Relaxed structures: I4/mcm Fe2B(001) on Fm-3m PaN(100)

1 cell of Fe2B(001) on 2 of PaN(100), with [100] along [001]; the film is strained by −2.9% and −2.9% in the plane and +3.1% along its normal. The learned potential PET-MAD placed the film on the substrate, for up to three pairs of terminations. DFT then relaxed up to 6 Å on each side of the interface, with the rest of the substrate held and the rest of the film rigid, and the same atoms of each slab alone.

The strained slab of I4/mcm Fe2B(001) alone (12 B and 24 Fe atoms), relaxed in r2SCAN+rVV10:
36
Lattice="3.4898 3.4898 0 -3.4898 3.4898 0 0 0 25.6" pbc="T T F"
B 1.736 1.74 7.168
B 1.735 5.229 7.168
Fe -0.009 2.308 7.896
Fe -2.323 3.485 7.896
Fe 2.304 3.485 7.896
Fe -0.009 4.661 7.896
B 1.735 1.74 9.045
B 1.735 5.23 9.045
Fe -0.01 1.16 10.086
Fe -1.175 3.485 10.086
Fe 1.156 3.485 10.086
Fe -0.009 5.809 10.086
B 1.735 1.74 11.174
B 1.735 5.23 11.174
Fe -0.009 2.319 12.255
Fe -2.334 3.485 12.255
Fe 2.315 3.485 12.255
Fe -0.009 4.651 12.255
B 1.735 1.74 13.345
B 1.735 5.23 13.345
Fe -0.009 1.161 14.435
Fe -1.175 3.485 14.435
Fe 1.156 3.485 14.435
Fe -0.01 5.809 14.435
B 1.735 1.74 15.524
B 1.735 5.23 15.524
Fe -0.009 2.319 16.614
Fe -2.334 3.485 16.614
Fe 2.315 3.485 16.614
Fe -0.009 4.651 16.614
B 1.735 1.74 17.704
B 1.735 5.23 17.704
Fe -0.009 1.161 18.794
Fe -1.175 3.485 18.794
Fe 1.156 3.485 18.794
Fe -0.01 5.809 18.794

The interface (12 B, 24 Fe, 10 N and 10 Pa atoms), relaxed in r2SCAN+rVV10:
56
Lattice="3.4898 3.4898 0 -3.4898 3.4898 0 0 0 38.4" pbc="T T F"
N 1.714 1.745 6.91
N 1.714 5.235 6.91
Pa -0.008 3.482 6.987
Pa 3.482 3.482 6.987
N -0.011 3.489 9.277
N 3.479 3.489 9.277
Pa -1.746 5.227 9.369
Pa 1.743 5.227 9.369
Pa 0 0 11.82
N -1.745 1.745 11.82
N 1.745 1.745 11.82
Pa 0 3.49 11.82
Pa -1.745 1.746 14.289
Pa 1.745 1.746 14.273
N 0.001 0.001 14.362
N 0.001 3.49 14.362
N 1.744 1.745 16.496
N -1.744 1.745 16.64
Pa 0.001 0.001 16.905
Pa 0.001 3.49 16.905
B -1.745 1.745 18.151
Fe -0.043 2.189 19.502
Fe -2.191 3.445 19.502
Fe 2.191 3.532 19.502
Fe 0.043 4.788 19.502
B -1.745 5.233 20.526
B 1.745 5.233 20.755
Fe 0.031 1.158 21.682
Fe -1.159 3.519 21.682
Fe 1.159 3.457 21.682
Fe -0.031 5.819 21.682
B 1.745 5.233 22.709
B -1.745 5.233 22.815
Fe -0.012 2.32 23.845
Fe -2.322 3.476 23.845
Fe 2.322 3.501 23.845
Fe 0.012 4.656 23.845
B -1.745 5.233 24.92
B 1.745 5.233 24.92
Fe 0 1.164 26.01
Fe -1.166 3.488 26.01
Fe 1.166 3.488 26.01
Fe 0 5.812 26.01
B -1.745 5.233 27.099
B 1.745 5.233 27.099
Fe 0 2.322 28.189
Fe -2.324 3.488 28.189
Fe 2.324 3.488 28.189
Fe 0 4.654 28.189
B -1.745 5.233 29.279
B 1.745 5.233 29.279
Fe 0 1.164 30.369
Fe -1.166 3.488 30.369
Fe 1.166 3.488 30.369
Fe 0 5.812 30.369
B -1.745 5.233 31.458

The strained slab of I4/mcm Fe2B(001) alone (12 B and 24 Fe atoms), relaxed in r2SCAN+rVV10:
36
Lattice="3.4898 3.4898 0 -3.4898 3.4898 0 0 0 26.88" pbc="T T F"
B -1.744 1.744 7.263
Fe 0.055 2.277 8.006
Fe 2.278 3.436 8.006
Fe -2.277 3.543 8.006
Fe -0.053 4.701 8.006
B -1.744 1.744 9.082
B -1.744 5.234 9.211
Fe -0.023 1.166 10.193
Fe -1.166 3.465 10.193
Fe 1.167 3.513 10.193
Fe 0.025 5.812 10.193
B -1.744 5.234 11.209
B -1.744 1.744 11.328
Fe 0.013 2.321 12.357
Fe -2.321 3.501 12.357
Fe 2.323 3.477 12.357
Fe -0.011 4.657 12.357
B -1.744 1.744 13.44
B -1.744 5.234 13.44
Fe 0.001 1.165 14.53
Fe -1.165 3.489 14.53
Fe 1.166 3.489 14.53
Fe 0.001 5.813 14.53
B -1.744 1.744 15.62
B -1.744 5.234 15.62
Fe 0.001 2.324 16.709
Fe -2.323 3.489 16.709
Fe 2.325 3.489 16.709
Fe 0.001 4.655 16.709
B -1.744 1.744 17.799
B -1.744 5.234 17.799
Fe 0.001 1.165 18.889
Fe -1.165 3.489 18.889
Fe 1.166 3.489 18.889
Fe 0.001 5.813 18.889
B -1.744 5.234 19.979
